Relaxed structures from a DFT study of a free-standing 0.74 nm diameter [001] nanowire of NiSi (Pnma); 20 atoms per repeat

They can include metastable forms, forms that only their symmetry keeps from distorting, and reference structures, such as a clean host or a free molecule. Many lattices were held, and may come from another functional.

A wire (10 Ni and 10 Si atoms), relaxed in PBEsol:
20
Lattice="5.5713 0 0 0 18.1 0 0 -9.05 15.6751" pbc="T F F"
Si 2.645 5.176 3.984
Ni 4.702 5.362 4.844
Ni 1.344 6.557 5.23
Ni 1.168 4.061 5.255
Si 3.335 3.861 5.97
Si 3.322 6.524 6.201
Si 0.029 2.656 6.516
Si 0.221 5.496 6.809
Ni 3.753 2.534 7.731
Ni 1.705 3.838 7.684
Ni 1.818 6.516 7.944
Ni 3.867 5.212 7.991
Si 5.35 3.554 8.866
Si 5.542 6.394 9.159
Si 2.249 2.525 9.474
Si 2.236 5.189 9.705
Ni 4.227 2.493 10.445
Ni 4.403 4.989 10.42
Ni 0.869 3.688 10.831
Si 2.926 3.874 11.691

A wire (10 Ni and 10 Si atoms), relaxed in r2SCAN:
20
Lattice="5.5713 0 0 0 18.1 0 0 -9.05 15.6751" pbc="T F F"
Si 2.655 5.149 3.983
Ni 4.701 5.371 4.845
Ni 1.374 6.561 5.234
Ni 1.165 4.063 5.259
Si 3.333 3.861 5.965
Si 3.345 6.526 6.21
Si 0.012 2.672 6.52
Si 0.219 5.527 6.807
Ni 3.745 2.53 7.729
Ni 1.698 3.848 7.68
Ni 1.826 6.52 7.946
Ni 3.873 5.202 7.995
Si 5.353 3.523 8.868
Si 5.559 6.378 9.156
Si 2.226 2.524 9.464
Si 2.238 5.189 9.71
Ni 4.198 2.489 10.441
Ni 4.406 4.987 10.416
Ni 0.871 3.679 10.831
Si 2.917 3.901 11.692
